Relaxed structures: LaScO3/BaZrO3 on LaSc0.75Lu0.25O3(001)

Each layer is strained to the substrate's lattice, and an alloy is one ordered cell. In a superlattice, the layers' middles were held while the interfaces relaxed.

Bulk LaScO3, strained in its (001) plane, started from a⁻a⁻c⁺ tilts (LaScO3), relaxed in r2SCAN:
{"group": "Pnma", "cell": {"a": 5.778, "b": 8.047, "c": 5.778}, "sites": [["La", "4c", 0.0409, 0.75, 0.4911], ["O", "4c", 0.0322, 0.25, 0.0997], ["O", "8d", 0.2048, 0.0523, 0.7062], ["Sc", "4a", 0, 0, 0]]}

Bulk LaScO3, strained in its (001) plane, started from a⁻a⁻c⁻ tilts (LaScO3), relaxed in r2SCAN:
{"group": "C2/c", "cell": {"a": 9.921, "b": 5.778, "c": 5.778, "beta": 125.6}, "sites": [["La", "4e", 0, 0.2665, 0.75], ["O", "4e", 0, 0.1416, 0.25], ["O", "8f", 0.1897, 0.4997, 0.1894], ["Sc", "4d", 0.25, 0.25, 0.5]]}

A superlattice of the two layers (11 Ba, 13 La, 72 O, 13 Sc and 11 Zr atoms), relaxed in r2SCAN:
120
Lattice="5.778 0 0 0 5.778 0 0 -0.0025 49.7292" pbc="T T T"
Zr 5.737 0.033 0.039
Sc 2.931 2.929 0.028
O 4.068 1.181 0.16
O 4.624 4.07 0.155
O 0.15 0.013 2.141
O 2.747 2.908 2.159
Ba 5.773 2.874 2.167
Ba 2.897 5.757 2.167
O 4.511 1.607 4.237
O 4.162 4.501 4.238
O 1.642 1.235 4.349
Zr 2.876 2.88 4.264
Zr 0.013 5.769 4.307
O 1.244 4.129 4.353
O 5.75 0.001 6.434
O 2.916 2.889 6.436
Ba 5.772 2.878 6.432
Ba 2.895 5.766 6.431
Zr 0 -0.001 8.573
O 4.135 1.245 8.575
O 1.246 1.642 8.571
Zr 2.889 2.888 8.573
O 4.532 4.134 8.575
O 1.643 4.531 8.571
Ba 0 2.888 10.716
O 2.886 2.888 10.716
O 0.003 5.777 10.716
Ba 2.889 5.777 10.716
O 1.643 1.244 12.861
O 4.532 1.642 12.858
Zr 2.889 2.888 12.86
O 1.246 4.133 12.861
O 4.135 4.531 12.858
Zr 0 5.777 12.86
Ba 0 2.887 15.003
O 2.892 2.887 15.003
Ba 2.889 5.776 15.003
O 5.775 5.776 15.003
Zr 0 0.002 17.143
O 1.246 1.64 17.13
Zr 2.88 2.892 17.143
O 1.635 4.531 17.123
O 4.144 1.262 17.166
O 4.514 4.15 17.159
Ba 5.775 2.904 19.249
Ba 2.88 0.014 19.294
O 2.819 2.887 19.29
O 0.042 5.757 19.293
O 4.569 1.69 21.265
Zr 5.751 0.007 21.443
Zr 2.895 2.902 21.442
O 1.196 4.101 21.485
O 4.015 4.625 21.461
O 1.701 1.16 21.637
O 5.426 0.022 23.515
O 3.107 2.696 23.502
La 2.972 0.169 23.64
Ba 0.013 2.917 23.589
O 1.84 4.665 25.222
O 1.263 1.649 25.42
Sc 2.882 2.871 25.615
Sc 0.084 5.736 25.61
O 4.116 1.161 25.878
O 4.62 4.062 25.968
O 0.561 0.117 27.624
La 5.766 2.632 27.598
O 2.351 3.107 27.613
La 2.957 5.55 27.564
O 4.096 1.184 29.162
O 4.607 4.058 29.203
Sc 2.911 2.893 29.617
Sc 0.004 5.763 29.617
O 1.202 1.702 30.014
O 1.705 4.585 30.055
La 2.839 0.232 31.624
O 3.473 2.692 31.627
La 0.061 3.121 31.615
O 5.201 5.591 31.628
O 1.191 1.703 33.214
O 1.698 4.592 33.214
Sc 2.889 2.887 33.635
Sc 0 5.776 33.635
O 4.08 1.181 34.055
O 4.587 4.07 34.055
O 0.576 0.184 35.647
La 5.727 2.65 35.647
O 2.313 3.073 35.647
La 2.94 5.539 35.647
O 4.08 1.181 37.238
O 4.587 4.07 37.238
Sc 2.889 2.887 37.658
Sc 0 5.776 37.658
O 1.191 1.703 38.079
O 1.698 4.592 38.079
La 2.838 0.234 39.67
O 3.465 2.7 39.67
La 0.051 3.123 39.67
O 5.202 5.589 39.67
O 1.194 1.706 41.261
O 1.695 4.594 41.259
Sc 0.001 0.002 41.677
Sc 2.888 2.891 41.68
O 4.086 1.191 42.108
O 4.582 4.081 42.109
O 0.58 0.192 43.687
La 5.725 2.656 43.692
O 2.311 3.083 43.689
La 2.947 5.546 43.695
O 4.076 1.178 45.299
O 4.603 4.066 45.306
Sc 0.021 0.002 45.685
Sc 2.875 2.898 45.703
O 1.183 1.717 46.121
O 1.711 4.614 46.117
La 2.857 0.255 47.723
O 3.413 2.727 47.698
La 0.012 3.112 47.72
O 5.267 5.636 47.703
O 1.228 1.662 49.368
O 1.658 4.573 49.372
